Relaxed structures from a DFT study of interstitial O in amorphous InGaZnO4 of low density (4.75 g/cm³)

They can include metastable forms and reference structures, such as a clean host or a free molecule. Learned potentials proposed many of the starting structures, and made any amorphous part.

A periodic cell (Ga24In24O97Zn24, charge -2), relaxed in HSE06:
169
Lattice="13.9141 0 0 0 13.9141 0 0 0 13.9141" pbc="T T T"
O 12.047 2.169 0.009
O 3.277 5.459 0.14
Zn 7.77 13.679 0.062
O 11.004 8.887 0.227
Zn 4.808 1.407 0.326
Zn 2.206 9.777 0.325
In 7.238 7.259 0.406
O 6.491 12.337 0.489
O 6.811 1.517 0.559
O 4 13.576 0.612
In 11.154 10.99 0.686
In 13.258 8.424 0.75
O 0.218 5.525 0.888
O 1.398 8.181 1.002
O 7.216 9.306 1.028
O 9.115 11.444 0.964
Zn 9.265 4.82 1.158
O 13.127 10.489 1.158
O 11.236 4.307 1.406
Zn 2.062 6.377 1.353
O 4.836 3.182 1.557
O 8.975 6.639 1.601
Zn 5.403 8.77 1.575
Ga 5.165 12.666 1.696
Zn 10.319 7.957 1.907
O 11.207 0.444 2.021
Zn 6.654 2.688 2.115
Zn 12.656 5.525 2.108
O 2.129 10.838 2.122
In 11.593 2.45 2.345
O 6.161 6.917 2.344
O 12.21 7.47 2.325
O 8.049 4.108 2.503
Ga 9.112 10.955 2.736
O 4.933 11.066 2.725
In 0.239 11.192 2.803
Zn 3.797 3.939 2.924
O 4.018 8.479 2.883
O 10.92 11.606 2.857
O 2.806 5.589 3.053
Zn 7.698 6.075 3.087
O 9.564 9.238 3.161
Ga 3.364 10.129 3.289
O 5.689 13.461 3.324
O 13.345 2.471 3.421
O 13.534 13.068 3.376
Ga 11.647 13.164 3.358
O 7.006 2.069 3.947
O 10.132 2.549 3.903
O 12.503 5.263 4.02
In 4.822 6.891 3.963
O 7.929 11.534 4.016
Ga 6.11 11.764 4.011
Ga 8.436 3.257 4.09
Zn 12.584 7.205 4.334
O 3.889 2.834 4.53
O 5.863 5.152 4.553
Ga 1.83 5.842 4.633
O 0.706 7.298 4.612
O 13.831 10.191 4.564
In 5.315 1.22 4.745
O 8.509 6.724 4.678
In 13.66 0.841 4.754
Ga 13.231 3.814 4.783
O 11.691 0.114 4.986
In 9.445 8.454 5.04
O 2.758 9.859 4.99
O 1.061 4.283 5.197
Ga 1.161 8.974 5.179
O 3.386 6.127 5.607
O 11.396 8.065 5.572
O 5.529 11.059 5.61
O 8.388 4.102 5.69
O 1.423 1.107 5.78
In 10.709 1.79 5.753
Zn 2.187 2.816 5.802
O 4.301 13.72 5.81
O 5.753 7.554 5.907
O 12.557 2.626 6.015
In 4.669 4.298 5.998
Zn 8.341 11.478 5.986
In 7.306 6.004 6.155
Zn 13.841 11.358 6.192
O 8.168 9.51 6.328
O 1.554 12.176 6.575
O 5.732 2.042 6.788
In 5.983 9.392 6.832
Ga 5.328 12.56 6.774
Zn 2.549 13.793 6.778
O 9.101 1.461 6.923
O 9.794 12.314 6.87
O 7.105 12.829 6.899
O 1.06 9.147 7.016
In 7.55 2.931 7.126
Zn 4.033 7.204 7.074
Zn 11.921 8.955 7.129
O 12.434 10.831 7.245
O 3.312 3.398 7.286
In 2.712 10.611 7.275
O 6.142 4.766 7.478
O 4.035 9.064 7.622
O 8.511 6.726 7.816
O 4.186 11.932 8.045
In 8.677 13.647 8.018
Ga 4.371 2.161 8.127
Zn 8.514 8.669 8.217
In 10.92 11.499 8.398
O 3.438 0.656 8.512
O 10.276 9.356 8.49
O 8.595 3.653 8.726
Ga 0.595 9.094 8.804
O 6.791 9.437 8.787
O 4.083 6.524 8.85
O 12.802 8.467 8.861
Ga 8.59 5.467 9.126
O 1.577 10.638 9.231
O 7.718 0.689 9.609
O 5.155 2.947 9.622
In 5.285 5.097 9.598
O 9.875 12.841 9.607
Zn 3.462 8.055 9.756
In 4.201 13.141 9.801
O 1.482 7.987 9.932
Ga 11.463 9.104 9.943
O 6.081 12.087 9.95
Zn 8.139 2.469 10.079
Ga 5.939 10.266 10.185
O 7.135 5.701 10.252
O 11.569 10.856 10.392
O 4.116 9.769 10.543
O 9.749 5.262 10.556
Ga 7.037 13.387 10.834
Ga 2.403 10.657 10.877
O 5.439 0.407 11.199
O 11.012 7.936 11.239
Ga 5.461 2.26 11.32
Zn 11.252 6.067 11.284
O 3.055 12.341 11.324
In 10.046 11.91 11.46
O 4.564 5.095 11.594
O 7.222 2.941 11.663
Ga 1.247 8.014 11.777
O 1.363 5.928 11.882
O 6.293 9.839 11.939
In 8.146 5.265 12.012
O 3.229 7.803 11.956
O 8.063 12.605 12.11
O 1.446 9.851 12.226
Ga 3.159 5.99 12.303
O 9.255 10.157 12.286
O 12.289 4.966 12.455
Ga 4.656 9.038 12.535
Ga 9.935 8.515 12.632
O 13.534 7.632 12.726
O 4.486 2.595 12.789
O 8.7 7.189 12.764
Ga 13.877 5.795 13.032
Zn 3.783 12.294 13.106
O 11.33 12.441 13.079
Zn 8.142 2.445 13.33
O 9.495 3.964 13.266
O 9.219 0.872 13.4
Ga 11.344 3.776 13.492
In 7.537 10.713 13.47
O 3.909 10.421 13.585
In 5.027 4.432 13.685
O 6.962 5.149 13.726
O 5.275 7.801 13.726
In 11.09 0.374 13.864
